Relaxed surfaces of Zn2SbN3 (C2/m)

Miller indices refer to the conventional cell with roughly a = 5.4 Å, b = 9.3 Å, c = 5.4 Å, beta = 109.5°. A slab's termination, or an adsorbate's site, needn't be the most stable one. Unless it was free, the lattice is the bulk crystal's, which may come from another functional.

A (10-1) slab (30 N, 10 Sb and 20 Zn atoms), relaxed in r2SCAN+rVV10 with the first 12 atoms held:
60
Lattice="6.2511 0 0 0 9.3449 0 0 0 23.2324" pbc="T T F"
N 6.141 0 11.522
N 3.175 3.029 11.544
N 3.175 6.316 11.544
Zn 1.562 1.539 11.616
Sb 4.688 1.562 11.616
Zn 1.562 4.672 11.616
Zn 4.688 4.672 11.616
Zn 1.562 7.805 11.616
Sb 4.688 7.783 11.616
N 3.235 0 11.711
N 6.2 3.029 11.689
N 6.2 6.316 11.689
N 0.135 2.834 6.518
N 0.135 6.511 6.518
Zn 0.259 4.672 6.585
Zn 3.218 4.672 6.814
N 2.858 0 7.04
Zn 4.844 1.765 7.051
Zn 4.844 7.58 7.051
Sb 1.514 1.575 7.216
N 3.188 2.871 7.22
N 3.188 6.474 7.22
Sb 1.514 7.77 7.216
N 0.011 0 7.403
Zn 3.842 0 8.846
N 1.475 1.812 9.257
N 1.475 7.533 9.257
Sb 3.125 3.118 9.414
N 4.623 4.672 9.41
Sb 3.125 6.227 9.414
Zn 0.39 0 9.524
N 4.615 1.698 9.484
Zn 6.23 3.216 9.498
N 1.73 4.672 9.527
Zn 6.23 6.129 9.498
N 4.615 7.647 9.484
Zn 2.735 0 13.708
N 4.76 1.698 13.748
Zn 3.146 3.216 13.734
N 1.395 4.672 13.705
Zn 3.146 6.129 13.734
N 4.76 7.647 13.748
Sb 0 3.118 13.818
N 4.752 4.672 13.822
Sb 0 6.227 13.818
N 1.65 1.812 13.975
N 1.65 7.533 13.975
Zn 5.533 0 14.386
N 3.113 0 15.829
Sb 1.61 1.575 16.016
N 6.188 2.871 16.012
N 6.188 6.474 16.012
Sb 1.61 7.77 16.016
N 0.267 0 16.192
Zn 4.531 1.765 16.181
Zn 4.531 7.58 16.181
Zn 6.158 4.672 16.418
Zn 2.865 4.672 16.647
N 2.989 2.834 16.714
N 2.989 6.511 16.714

A (131) slab (30 N, 10 Sb and 20 Zn atoms), relaxed in r2SCAN+rVV10 with the first 12 atoms held:
60
Lattice="6.9726 0 0 2.7551 8.3195 0 0 0 23.2987" pbc="T T F"
N 2.746 1.498 11.572
N 5.689 2.81 11.624
Zn 3.479 3.464 11.649
Sb 6.266 4.85 11.646
Zn 2.086 6.234 11.637
N 6.953 6.854 11.553
Zn 4.857 7.624 11.649
N 6.979 0.075 11.746
Zn 4.873 0.695 11.662
Sb 0.693 2.079 11.653
N 8.243 4.119 11.675
N 4.212 5.43 11.727
N 9.29 8.298 6.598
N 1.653 4.426 6.656
Zn 1.123 0.947 6.754
Zn 4.981 1.028 7.116
Zn 6.703 4.416 7.075
N 2.868 1.499 7.203
N 5.378 3.006 7.175
Sb 3.45 3.63 7.212
Sb 9.031 6.393 7.159
Zn 5.196 7.091 7.184
N 3.956 5.668 7.337
N 6.983 6.512 7.323
Zn 5.764 2.754 9.251
N 3.237 3.487 9.264
N 8.985 6.437 9.307
N 4.734 0.701 9.429
Sb 2.766 1.412 9.37
Sb 6.954 6.941 9.421
N 4.977 7.671 9.367
N 0.706 1.877 9.542
Zn 4.17 5.526 9.459
Zn 8.366 4.244 9.575
N 6.314 4.896 9.582
Zn 2.764 8.296 9.573
N 7.618 2.033 13.716
Zn 5.565 2.685 13.724
Zn 6.95 6.953 13.726
Zn 2.789 1.403 13.84
N 6.253 5.052 13.756
Sb 4.192 5.517 13.929
N 2.224 6.228 13.87
N 4.736 7.577 13.932
Sb 2.76 8.307 13.878
N 4.946 0.492 13.992
N 3.722 3.442 14.034
Zn 8.167 4.175 14.048
N 6.948 0.417 15.976
N 3.003 1.261 15.962
Sb 4.9 0.536 16.14
Sb 3.509 3.299 16.087
N 1.581 3.923 16.123
N 4.091 5.43 16.096
Zn 4.517 8.158 16.115
Zn 7.228 2.513 16.224
Zn 1.977 5.901 16.183
Zn 5.835 5.982 16.545
N 5.306 2.503 16.643
N 7.396 6.95 16.701

A (11-1) slab (18 N, 6 Sb and 12 Zn atoms), relaxed in r2SCAN+rVV10:
36
Lattice="5.3919 0 0 1.8112 5.9829 0 0 0 26.0115" pbc="T T F"
N 1.519 2.886 6.853
Zn 3.227 2.375 7.56
Sb 6.128 4.493 7.764
Zn 5.846 1.61 7.855
N 4.138 0.582 7.975
N 4.391 3.755 8.351
Zn 3.416 5.11 9.337
N 1.527 4.454 9.658
N 0.876 1.196 9.774
Sb 4.477 0.318 10.351
Zn 5.298 3.258 10.38
N 3.629 2.089 11.079
N 4.552 5.323 11.106
Sb 1.806 1.152 11.643
Zn 2.665 4.077 11.791
N 0.065 0.009 12.202
N 1.004 2.943 12.351
Zn 4.466 1.912 13.006
Zn 5.372 4.903 13.006
N 2.536 0.88 13.66
N 3.475 3.814 13.81
Zn 2.686 5.729 14.221
Sb 1.734 2.672 14.368
N 5.303 1.734 14.933
N 6.191 4.483 14.906
Zn 3.635 0.565 15.632
Sb 4.455 3.505 15.661
N 2.664 2.627 16.238
N 3.824 5.352 16.354
Zn 1.936 4.696 16.675
N 4.541 0.068 17.661
N 4.794 3.241 18.037
Zn 3.087 2.213 18.157
Sb 4.616 5.313 18.248
Zn 5.706 1.448 18.452
N 2.021 0.937 19.158

A (001) slab (36 N, 12 Sb and 24 Zn atoms), relaxed in r2SCAN+rVV10 with the first 30 atoms held:
72
Lattice="5.3919 0 0 -0.0201 9.3274 0 0 0 29.549" pbc="T T F"
Sb 4.476 1.539 12.23
Zn 1.78 3.091 12.23
Sb 4.477 4.644 12.23
Sb 1.77 6.203 12.23
Zn 4.466 7.755 12.23
Sb 1.771 9.307 12.23
N 2.737 1.459 13.419
N 5.28 3.099 13.419
N 0.031 6.122 13.419
N 2.574 7.763 13.419
N 0.055 0.095 13.467
N 2.741 4.759 13.467
Zn 0.875 1.519 14.774
Zn 3.552 3.082 14.774
Zn 0.884 4.619 14.774
Zn 3.561 6.182 14.774
Zn 0.846 7.746 14.774
Zn 3.569 9.283 14.774
N 4.404 1.579 16.13
N 1.695 2.943 16.082
N 4.547 4.602 16.13
N 1.698 6.243 16.13
N 4.381 7.606 16.082
N 1.841 9.266 16.13
Sb 2.666 1.499 17.319
Sb 5.35 3.058 17.319
Zn 2.655 4.61 17.319
Sb 5.351 6.162 17.319
Sb 2.644 7.721 17.319
Zn 5.341 9.274 17.319
Sb 4.387 4.828 7.01
Sb 1.741 9.046 7.015
Zn 4.475 1.566 7.502
N 2.659 1.279 8.083
N 5.213 3.228 8.129
N 0.093 0.046 8.22
N 2.768 4.672 8.294
N 5.233 6.067 8.393
N 2.494 7.803 8.434
Zn 0.99 4.615 9.18
Zn 1.077 1.602 9.266
Zn 3.546 3.23 9.345
Zn 3.434 6.307 9.273
Zn 0.681 7.6 9.269
Zn 3.643 9.157 9.304
N 0.88 4.651 11.149
N 3.592 -0.001 11.193
N 0.871 1.524 11.163
N 3.582 3.076 11.204
N 3.539 6.181 11.19
N 0.86 7.752 11.187
N 3.539 9.289 18.345
N 0.878 1.513 18.386
N 3.549 3.038 18.356
N 0.869 4.613 18.362
N 3.582 6.184 18.359
N 0.849 7.714 18.4
Zn 3.479 3.207 20.245
Zn 3.575 9.135 20.204
Zn 0.672 1.435 20.283
Zn 1.048 4.765 20.28
Zn 3.687 6.058 20.276
Zn 0.74 7.75 20.369
N 4.627 4.562 21.115
N 1.888 6.298 21.156
N 1.657 2.991 21.329
N 4.353 7.693 21.255
N 1.908 9.137 21.42
N 4.482 1.758 21.466
Zn 2.666 1.471 22.047
Sb 5.38 3.319 22.534
Sb 2.734 7.537 22.539

A (10-1) slab (24 N, 8 Sb and 16 Zn atoms), relaxed in r2SCAN+rVV10 with the first 24 atoms held:
48
Lattice="6.2511 0 0 0 9.3449 0 0 0 21.0415" pbc="T T F"
N 4.579 4.672 9.331
Zn 0 0 9.425
Zn 3.126 0 9.425
N 1.613 1.644 9.353
Zn 0 3.133 9.425
Sb 3.126 3.11 9.425
Zn 0 6.212 9.425
Sb 3.126 6.234 9.425
N 1.613 7.701 9.353
N 4.638 1.644 9.498
N 1.673 4.672 9.52
N 4.638 7.701 9.498
N 6.141 0 11.522
N 3.175 3.029 11.544
N 3.175 6.316 11.544
Zn 1.562 1.539 11.616
Sb 4.688 1.562 11.616
Zn 1.562 4.672 11.616
Zn 4.688 4.672 11.616
Zn 1.562 7.805 11.616
Sb 4.688 7.783 11.616
N 3.235 0 11.711
N 6.2 3.029 11.689
N 6.2 6.316 11.689
Zn 0.116 4.672 6.932
Zn 3.217 4.672 6.866
N 2.875 0 7.04
N 0.011 2.843 6.998
N 0.011 6.502 6.998
Zn 4.735 1.563 7.249
N 3.149 2.862 7.25
N 3.149 6.483 7.25
Zn 4.735 7.782 7.249
Sb 1.515 1.555 7.262
Sb 1.515 7.79 7.262
N 0.032 0 7.368
N 1.53 4.672 13.673
N 4.665 1.81 13.792
Sb 0.048 3.117 13.779
Zn 3.078 3.11 13.792
Sb 0.048 6.228 13.779
Zn 3.078 6.235 13.792
N 4.665 7.534 13.792
N 1.551 1.829 14.044
N 4.939 4.672 14.002
N 1.551 7.516 14.044
Zn 1.446 0 14.109
Zn 4.597 0 14.175

A (10-1) slab (24 N, 8 Sb and 16 Zn atoms), relaxed in r2SCAN+rVV10 with the first 24 atoms held:
48
Lattice="6.2511 0 0 0 9.3449 0 0 0 21.0415" pbc="T T F"
Zn 3.217 4.672 5.616
N 0.011 2.843 5.748
Zn 0.116 4.672 5.682
N 0.011 6.502 5.748
N 2.875 0 5.79
Sb 1.515 1.555 6.012
Zn 4.735 1.563 5.999
N 3.149 2.862 6
N 3.149 6.483 6
Sb 1.515 7.79 6.012
Zn 4.735 7.782 5.999
N 0.032 0 6.118
N 1.613 1.644 8.103
N 4.579 4.672 8.081
N 1.613 7.701 8.103
Zn 0 0 8.175
Zn 3.126 0 8.175
N 4.638 1.644 8.248
Zn 0 3.133 8.175
Sb 3.126 3.11 8.175
Zn 0 6.212 8.175
Sb 3.126 6.234 8.175
N 4.638 7.701 8.248
N 1.673 4.672 8.27
N 6.131 0 10.25
N 3.166 3.019 10.293
Zn 1.643 4.672 10.349
Zn 4.749 4.672 10.273
N 3.166 6.326 10.293
N 3.22 0 10.392
Zn 1.566 1.504 10.428
Sb 4.669 1.545 10.369
Zn 1.566 7.841 10.428
Sb 4.669 7.8 10.369
N 6.173 3.019 10.459
N 6.173 6.326 10.459
N 1.531 4.672 12.408
N 4.65 1.802 12.549
Sb 0.034 3.124 12.529
Zn 3.074 3.12 12.54
Sb 0.034 6.221 12.529
Zn 3.074 6.225 12.54
N 4.65 7.543 12.549
N 1.541 1.823 12.777
N 4.945 4.672 12.828
N 1.541 7.522 12.777
Zn 1.429 0 12.919
Zn 4.605 0 12.963

A (10-1) slab with O added as an adsorbate (24 N, 1 O, 8 Sb and 16 Zn atoms), relaxed in r2SCAN+rVV10 with the first 24 atoms held:
49
Lattice="6.2511 0 0 0 9.3449 0 0 0 21.0415" pbc="T T F"
Zn 3.217 4.672 5.616
N 0.011 2.843 5.748
Zn 0.116 4.672 5.682
N 0.011 6.502 5.748
N 2.875 0 5.79
Sb 1.515 1.555 6.012
Zn 4.735 1.563 5.999
N 3.149 2.862 6
N 3.149 6.483 6
Sb 1.515 7.79 6.012
Zn 4.735 7.782 5.999
N 0.032 0 6.118
N 1.613 1.644 8.103
N 4.579 4.672 8.081
N 1.613 7.701 8.103
Zn 0 0 8.175
Zn 3.126 0 8.175
N 4.638 1.644 8.248
Zn 0 3.133 8.175
Sb 3.126 3.11 8.175
Zn 0 6.212 8.175
Sb 3.126 6.234 8.175
N 4.638 7.701 8.248
N 1.673 4.672 8.27
Zn 4.832 4.662 10.155
N 3.158 3.015 10.285
N 3.132 6.349 10.283
N 6.141 9.337 10.255
N 3.231 0.006 10.407
Zn 1.587 1.503 10.433
Sb 4.664 1.548 10.384
Zn 1.78 4.677 10.39
Sb 4.655 7.793 10.385
Zn 1.579 7.851 10.43
N 6.12 3.04 10.476
N 6.096 6.284 10.478
N 1.468 4.675 12.365
Sb 0.092 3.117 12.54
Sb 0.084 6.227 12.539
N 4.699 1.801 12.568
N 4.69 7.541 12.569
N 1.566 1.803 12.747
Zn 3.087 3.038 12.727
Zn 3.077 6.303 12.726
N 1.557 7.543 12.744
Zn 1.46 0 12.926
Zn 4.707 9.343 12.996
O 3.905 4.672 13.507
N 5.316 4.671 13.513

A (10-1) slab with O added as an adsorbate (24 N, 1 O, 8 Sb and 16 Zn atoms), relaxed in r2SCAN+rVV10 with the first 24 atoms held:
49
Lattice="6.2511 0 0 0 9.3449 0 0 0 21.0415" pbc="T T F"
Zn 3.217 4.672 5.616
N 0.011 2.843 5.748
Zn 0.116 4.672 5.682
N 0.011 6.502 5.748
N 2.875 0 5.79
Sb 1.515 1.555 6.012
Zn 4.735 1.563 5.999
N 3.149 2.862 6
N 3.149 6.483 6
Sb 1.515 7.79 6.012
Zn 4.735 7.782 5.999
N 0.032 0 6.118
N 1.613 1.644 8.103
N 4.579 4.672 8.081
N 1.613 7.701 8.103
Zn 0 0 8.175
Zn 3.126 0 8.175
N 4.638 1.644 8.248
Zn 0 3.133 8.175
Sb 3.126 3.11 8.175
Zn 0 6.212 8.175
Sb 3.126 6.234 8.175
N 4.638 7.701 8.248
N 1.673 4.672 8.27
Zn 4.876 4.552 10.191
N 3.285 3.091 10.293
N 2.983 6.47 10.269
N 6.101 9.237 10.273
N 3.216 0.074 10.424
Sb 4.724 1.517 10.388
Zn 1.871 4.719 10.36
Sb 4.578 7.775 10.378
Zn 1.464 7.869 10.442
Zn 1.707 1.606 10.51
N 0.004 2.914 10.515
N 5.954 6.219 10.539
N 1.385 4.708 12.248
N 4.792 1.719 12.607
Sb 0.13 3.054 12.608
Sb 6.137 6.165 12.599
N 4.597 7.534 12.642
N 1.325 7.577 12.795
N 1.71 1.858 12.866
Zn 2.973 6.605 12.881
Zn 1.419 0.049 12.974
Zn 3.368 3.044 12.95
Zn 4.743 9.304 13.05
O 2.484 4.77 13.17
N 5.119 4.488 13.265

A (10-1) slab with O added as an adsorbate (24 N, 1 O, 8 Sb and 16 Zn atoms), relaxed in r2SCAN+rVV10 with the first 24 atoms held:
49
Lattice="6.2511 0 0 0 9.3449 0 0 0 21.0415" pbc="T T F"
Zn 3.217 4.672 5.616
N 0.011 2.843 5.748
Zn 0.116 4.672 5.682
N 0.011 6.502 5.748
N 2.875 0 5.79
Sb 1.515 1.555 6.012
Zn 4.735 1.563 5.999
N 3.149 2.862 6
N 3.149 6.483 6
Sb 1.515 7.79 6.012
Zn 4.735 7.782 5.999
N 0.032 0 6.118
N 1.613 1.644 8.103
N 4.579 4.672 8.081
N 1.613 7.701 8.103
Zn 0 0 8.175
Zn 3.126 0 8.175
N 4.638 1.644 8.248
Zn 0 3.133 8.175
Sb 3.126 3.11 8.175
Zn 0 6.212 8.175
Sb 3.126 6.234 8.175
N 4.638 7.701 8.248
N 1.673 4.672 8.27
N 6.12 0.131 10.229
Zn 4.895 4.81 10.184
Zn 1.524 1.348 10.263
N 2.934 2.854 10.294
N 3.297 6.23 10.295
Sb 4.571 1.568 10.388
Sb 4.758 7.834 10.388
N 3.218 9.26 10.357
N 5.938 3.147 10.546
Zn 1.855 4.625 10.506
N 0.039 6.404 10.51
Zn 1.737 7.71 10.516
N 4.584 1.773 12.525
N 1.34 4.564 12.524
N 4.896 7.732 12.509
Sb 6.25 3.002 12.581
Sb 0.144 6.27 12.619
N 1.707 7.507 12.801
Zn 2.999 2.964 12.854
Zn 3.334 6.533 12.985
Zn 1.487 9.318 12.99
Zn 4.785 0.075 13.073
N 1.448 1.782 13.117
N 4.786 5.406 13.514
O 4.772 3.993 13.675

A (10-1) slab (24 N, 8 Sb and 16 Zn atoms), relaxed in r2SCAN+rVV10 with the first 24 atoms held:
48
Lattice="6.2511 0 0 0 9.3449 0 0 0 21.0415" pbc="T T F"
Zn 3.217 4.672 5.616
N 0.011 2.843 5.748
Zn 0.116 4.672 5.682
N 0.011 6.502 5.748
N 2.875 0 5.79
Sb 1.515 1.555 6.012
Zn 4.735 1.563 5.999
N 3.149 2.862 6
N 3.149 6.483 6
Sb 1.515 7.79 6.012
Zn 4.735 7.782 5.999
N 0.032 0 6.118
N 1.613 1.644 8.103
N 4.579 4.672 8.081
N 1.613 7.701 8.103
Zn 0 0 8.175
Zn 3.126 0 8.175
N 4.638 1.644 8.248
Zn 0 3.133 8.175
Sb 3.126 3.11 8.175
Zn 0 6.212 8.175
Sb 3.126 6.234 8.175
N 4.638 7.701 8.248
N 1.673 4.672 8.27
N 6.114 9.272 10.237
N 3.269 3.075 10.313
Zn 4.754 4.623 10.265
N 3.054 6.399 10.276
N 3.217 0.058 10.397
Zn 1.663 1.54 10.398
Sb 4.734 1.531 10.388
Zn 1.663 4.699 10.365
Sb 4.611 7.783 10.359
N 0.063 2.933 10.477
N 6.039 6.244 10.469
Zn 1.501 7.889 10.45
N 1.512 4.78 12.422
N 4.808 1.71 12.546
Sb 6.181 6.189 12.529
Zn 2.898 6.333 12.53
Sb 0.159 3.098 12.556
N 4.537 7.468 12.58
Zn 3.288 3.161 12.654
N 1.368 7.622 12.695
Zn 1.46 0.094 12.94
N 1.721 1.923 12.943
N 4.961 4.509 12.87
Zn 4.669 9.273 12.978

A (10-1) slab with S added as an adsorbate (24 N, 1 S, 8 Sb and 16 Zn atoms), relaxed in r2SCAN+rVV10 with the first 24 atoms held:
49
Lattice="6.2511 0 0 0 9.3449 0 0 0 21.0415" pbc="T T F"
Zn 3.217 4.672 5.616
N 0.011 2.843 5.748
Zn 0.116 4.672 5.682
N 0.011 6.502 5.748
N 2.875 0 5.79
Sb 1.515 1.555 6.012
Zn 4.735 1.563 5.999
N 3.149 2.862 6
N 3.149 6.483 6
Sb 1.515 7.79 6.012
Zn 4.735 7.782 5.999
N 0.032 0 6.118
N 1.613 1.644 8.103
N 4.579 4.672 8.081
N 1.613 7.701 8.103
Zn 0 0 8.175
Zn 3.126 0 8.175
N 4.638 1.644 8.248
Zn 0 3.133 8.175
Sb 3.126 3.11 8.175
Zn 0 6.212 8.175
Sb 3.126 6.234 8.175
N 4.638 7.701 8.248
N 1.673 4.672 8.27
Zn 4.963 4.795 10.133
N 6.105 0.119 10.305
Zn 1.454 1.454 10.254
N 2.947 2.853 10.25
N 3.278 6.264 10.272
Sb 4.552 1.585 10.428
Sb 4.712 7.821 10.402
N 3.222 9.271 10.439
N 5.964 3.099 10.526
Zn 1.99 4.635 10.48
N 6.229 6.42 10.508
Zn 1.699 7.757 10.517
N 1.438 4.63 12.342
N 4.592 1.868 12.623
Sb 0.042 3.126 12.582
Sb 0.172 6.234 12.583
N 4.798 7.591 12.62
N 1.619 7.591 12.778
Zn 1.427 0.059 12.972
Zn 4.77 0.062 13.033
Zn 2.984 3.001 13.123
N 1.419 1.855 13.188
Zn 3.193 6.566 13.152
N 5.465 4.719 13.665
S 3.896 4.766 14.374

A (10-1) slab with S added as an adsorbate (24 N, 1 S, 8 Sb and 16 Zn atoms), relaxed in r2SCAN+rVV10 with the first 24 atoms held:
49
Lattice="6.2511 0 0 0 9.3449 0 0 0 21.0415" pbc="T T F"
Zn 3.217 4.672 5.616
N 0.011 2.843 5.748
Zn 0.116 4.672 5.682
N 0.011 6.502 5.748
N 2.875 0 5.79
Sb 1.515 1.555 6.012
Zn 4.735 1.563 5.999
N 3.149 2.862 6
N 3.149 6.483 6
Sb 1.515 7.79 6.012
Zn 4.735 7.782 5.999
N 0.032 0 6.118
N 1.613 1.644 8.103
N 4.579 4.672 8.081
N 1.613 7.701 8.103
Zn 0 0 8.175
Zn 3.126 0 8.175
N 4.638 1.644 8.248
Zn 0 3.133 8.175
Sb 3.126 3.11 8.175
Zn 0 6.212 8.175
Sb 3.126 6.234 8.175
N 4.638 7.701 8.248
N 1.673 4.672 8.27
N 6.098 0.112 10.211
Zn 1.318 1.598 10.244
Zn 4.9 4.805 10.249
Zn 1.666 7.735 10.228
N 2.938 2.857 10.274
N 3.304 6.234 10.286
Sb 4.556 1.564 10.411
N 5.99 3.096 10.475
Zn 1.843 4.669 10.463
N 0.109 6.423 10.499
Sb 4.771 7.826 10.475
N 3.195 9.215 10.522
Zn 2.146 9.152 12.381
N 4.522 1.853 12.512
N 1.484 4.451 12.492
Zn 2.868 2.968 12.582
Sb 6.098 3.199 12.598
Sb 0.311 6.299 12.607
N 5.02 7.77 12.601
N 1.419 1.562 12.79
N 5.008 4.957 12.874
Zn 3.53 6.293 12.917
N 1.932 7.352 13.016
Zn 5.276 0.192 13.321
S 0.632 1.494 14.441

A (10-1) slab with S added as an adsorbate (24 N, 1 S, 8 Sb and 16 Zn atoms), relaxed in r2SCAN+rVV10 with the first 24 atoms held:
49
Lattice="6.2511 0 0 0 9.3449 0 0 0 21.0415" pbc="T T F"
Zn 3.217 4.672 5.616
N 0.011 2.843 5.748
Zn 0.116 4.672 5.682
N 0.011 6.502 5.748
N 2.875 0 5.79
Sb 1.515 1.555 6.012
Zn 4.735 1.563 5.999
N 3.149 2.862 6
N 3.149 6.483 6
Sb 1.515 7.79 6.012
Zn 4.735 7.782 5.999
N 0.032 0 6.118
N 1.613 1.644 8.103
N 4.579 4.672 8.081
N 1.613 7.701 8.103
Zn 0 0 8.175
Zn 3.126 0 8.175
N 4.638 1.644 8.248
Zn 0 3.133 8.175
Sb 3.126 3.11 8.175
Zn 0 6.212 8.175
Sb 3.126 6.234 8.175
N 4.638 7.701 8.248
N 1.673 4.672 8.27
N 6.103 0.118 10.221
N 3.045 2.929 10.279
Zn 1.439 4.625 10.306
Zn 4.52 4.63 10.312
Zn 1.744 7.827 10.334
Sb 4.617 1.559 10.358
N 3.349 6.282 10.354
Sb 4.794 7.808 10.432
N 3.226 9.258 10.401
N 5.959 3.198 10.462
Zn 1.556 1.27 10.605
N 0.23 6.547 10.581
N 1.499 4.584 12.336
Zn 2.899 3.085 12.46
Sb 6.148 3.206 12.505
N 1.35 1.811 12.625
N 4.525 1.884 12.571
Sb 0.201 6.255 12.646
N 4.85 7.649 12.587
Zn 3.372 6.086 12.754
N 4.991 4.855 12.954
Zn 4.615 0.075 13.075
N 1.835 7.059 13.51
Zn 1.515 0.49 13.82
S 1.92 8.059 14.887

A (10-1) slab with S added as an adsorbate (24 N, 1 S, 8 Sb and 16 Zn atoms), relaxed in r2SCAN+rVV10 with the first 24 atoms held:
49
Lattice="6.2511 0 0 0 9.3449 0 0 0 21.0415" pbc="T T F"
Zn 3.217 4.672 5.616
N 0.011 2.843 5.748
Zn 0.116 4.672 5.682
N 0.011 6.502 5.748
N 2.875 0 5.79
Sb 1.515 1.555 6.012
Zn 4.735 1.563 5.999
N 3.149 2.862 6
N 3.149 6.483 6
Sb 1.515 7.79 6.012
Zn 4.735 7.782 5.999
N 0.032 0 6.118
N 1.613 1.644 8.103
N 4.579 4.672 8.081
N 1.613 7.701 8.103
Zn 0 0 8.175
Zn 3.126 0 8.175
N 4.638 1.644 8.248
Zn 0 3.133 8.175
Sb 3.126 3.11 8.175
Zn 0 6.212 8.175
Sb 3.126 6.234 8.175
N 4.638 7.701 8.248
N 1.673 4.672 8.27
N 6.108 0.132 10.208
N 3.007 2.932 10.282
N 3.349 6.284 10.316
Sb 4.612 1.574 10.361
Zn 1.371 4.555 10.358
Zn 4.477 4.639 10.356
Zn 1.778 7.737 10.358
Sb 4.8 7.804 10.412
N 3.225 9.251 10.371
Zn 1.586 1.259 10.516
N 5.908 3.254 10.615
N 0.209 6.49 10.608
N 4.504 1.867 12.507
Zn 2.888 3.039 12.538
N 1.408 4.503 12.458
N 4.944 7.748 12.531
N 1.44 1.607 12.643
Sb 0 2.974 12.681
Sb 0.28 6.289 12.689
Zn 4.678 0.123 13.018
Zn 1.522 9.193 13.106
Zn 3.45 6.553 13.209
N 1.762 7.406 13.382
N 4.915 5.327 13.53
S 5.216 4.042 14.636

A (10-1) slab with S added as an adsorbate (24 N, 1 S, 8 Sb and 16 Zn atoms), relaxed in r2SCAN+rVV10 with the first 24 atoms held:
49
Lattice="6.2511 0 0 0 9.3449 0 0 0 21.0415" pbc="T T F"
Zn 3.217 4.672 5.616
N 0.011 2.843 5.748
Zn 0.116 4.672 5.682
N 0.011 6.502 5.748
N 2.875 0 5.79
Sb 1.515 1.555 6.012
Zn 4.735 1.563 5.999
N 3.149 2.862 6
N 3.149 6.483 6
Sb 1.515 7.79 6.012
Zn 4.735 7.782 5.999
N 0.032 0 6.118
N 1.613 1.644 8.103
N 4.579 4.672 8.081
N 1.613 7.701 8.103
Zn 0 0 8.175
Zn 3.126 0 8.175
N 4.638 1.644 8.248
Zn 0 3.133 8.175
Sb 3.126 3.11 8.175
Zn 0 6.212 8.175
Sb 3.126 6.234 8.175
N 4.638 7.701 8.248
N 1.673 4.672 8.27
Zn 5.389 4.67 10.03
N 3.141 2.954 10.268
N 3.052 6.453 10.271
Zn 1.476 7.816 10.266
N 6.085 9.309 10.326
N 3.193 0.022 10.433
Sb 4.638 1.539 10.393
Sb 4.584 7.803 10.419
Zn 1.597 1.59 10.485
N 6.177 2.929 10.53
N 6.144 6.418 10.57
Zn 2.751 4.696 11.019
Sb 0.021 3.107 12.573
N 1.515 4.682 12.589
Sb 6.237 6.244 12.619
N 4.698 1.764 12.689
N 4.614 7.547 12.69
N 1.514 1.776 12.769
N 5.025 4.656 12.913
Zn 1.315 9.313 12.934
Zn 4.754 9.327 13.062
N 1.374 7.525 13.221
Zn 3.145 2.71 13.303
Zn 3.076 6.634 13.39
S 2.25 4.616 14.238

A (10-1) slab (24 N, 8 Sb and 16 Zn atoms), relaxed in HSE06+D4 with the first 24 atoms held:
48
Lattice="6.2511 0 0 0 9.3449 0 0 0 21.0415" pbc="T T F"
Zn 3.217 4.672 5.616
N 0.011 2.843 5.748
Zn 0.116 4.672 5.682
N 0.011 6.502 5.748
N 2.875 0 5.79
Sb 1.515 1.555 6.012
Zn 4.735 1.563 5.999
N 3.149 2.862 6
N 3.149 6.483 6
Sb 1.515 7.79 6.012
Zn 4.735 7.782 5.999
N 0.032 0 6.118
N 1.613 1.644 8.103
N 4.579 4.672 8.081
N 1.613 7.701 8.103
Zn 0 0 8.175
Zn 3.126 0 8.175
N 4.638 1.644 8.248
Zn 0 3.133 8.175
Sb 3.126 3.11 8.175
Zn 0 6.212 8.175
Sb 3.126 6.234 8.175
N 4.638 7.701 8.248
N 1.673 4.672 8.27
N 6.11 0 10.247
Zn 4.743 4.672 10.237
Sb 4.665 1.541 10.341
N 3.172 3.009 10.261
Zn 1.654 4.672 10.324
N 3.172 6.336 10.261
Sb 4.665 7.804 10.341
N 3.235 0 10.386
Zn 1.559 1.509 10.38
N 6.155 3.012 10.414
N 6.155 6.333 10.414
Zn 1.559 7.836 10.38
N 1.522 4.672 12.355
N 4.656 1.811 12.493
Sb 0.03 3.134 12.457
Zn 3.053 3.097 12.489
Sb 0.03 6.211 12.457
Zn 3.053 6.248 12.489
N 4.656 7.534 12.493
N 1.504 1.829 12.734
N 1.504 7.516 12.734
Zn 1.382 0 12.842
N 4.987 4.672 12.815
Zn 4.588 0 12.899

A (10-1) slab with O added as an adsorbate (24 N, 1 O, 8 Sb and 16 Zn atoms), relaxed in HSE06+D4 with the first 24 atoms held:
49
Lattice="6.2511 0 0 0 9.3449 0 0 0 21.0415" pbc="T T F"
Zn 3.217 4.672 5.616
N 0.011 2.843 5.748
Zn 0.116 4.672 5.682
N 0.011 6.502 5.748
N 2.875 0 5.79
Sb 1.515 1.555 6.012
Zn 4.735 1.563 5.999
N 3.149 2.862 6
N 3.149 6.483 6
Sb 1.515 7.79 6.012
Zn 4.735 7.782 5.999
N 0.032 0 6.118
N 1.613 1.644 8.103
N 4.579 4.672 8.081
N 1.613 7.701 8.103
Zn 0 0 8.175
Zn 3.126 0 8.175
N 4.638 1.644 8.248
Zn 0 3.133 8.175
Sb 3.126 3.11 8.175
Zn 0 6.212 8.175
Sb 3.126 6.234 8.175
N 4.638 7.701 8.248
N 1.673 4.672 8.27
Zn 4.827 4.662 10.132
N 3.166 3.01 10.257
N 3.141 6.353 10.254
N 6.116 9.337 10.253
N 3.242 0.005 10.399
Zn 1.581 1.511 10.387
Sb 4.66 1.544 10.355
N 6.106 3.026 10.431
Zn 1.794 4.676 10.363
N 6.082 6.299 10.432
Zn 1.573 7.844 10.384
Sb 4.65 7.796 10.355
N 1.433 4.674 12.311
N 4.707 1.806 12.512
Sb 0.084 3.119 12.467
Sb 0.077 6.224 12.466
N 4.698 7.535 12.513
N 1.541 1.81 12.704
Zn 3.078 3.026 12.677
Zn 3.068 6.313 12.675
N 1.532 7.534 12.703
Zn 1.441 -0.001 12.845
Zn 4.697 9.343 12.932
O 3.905 4.67 13.435
N 5.296 4.67 13.367
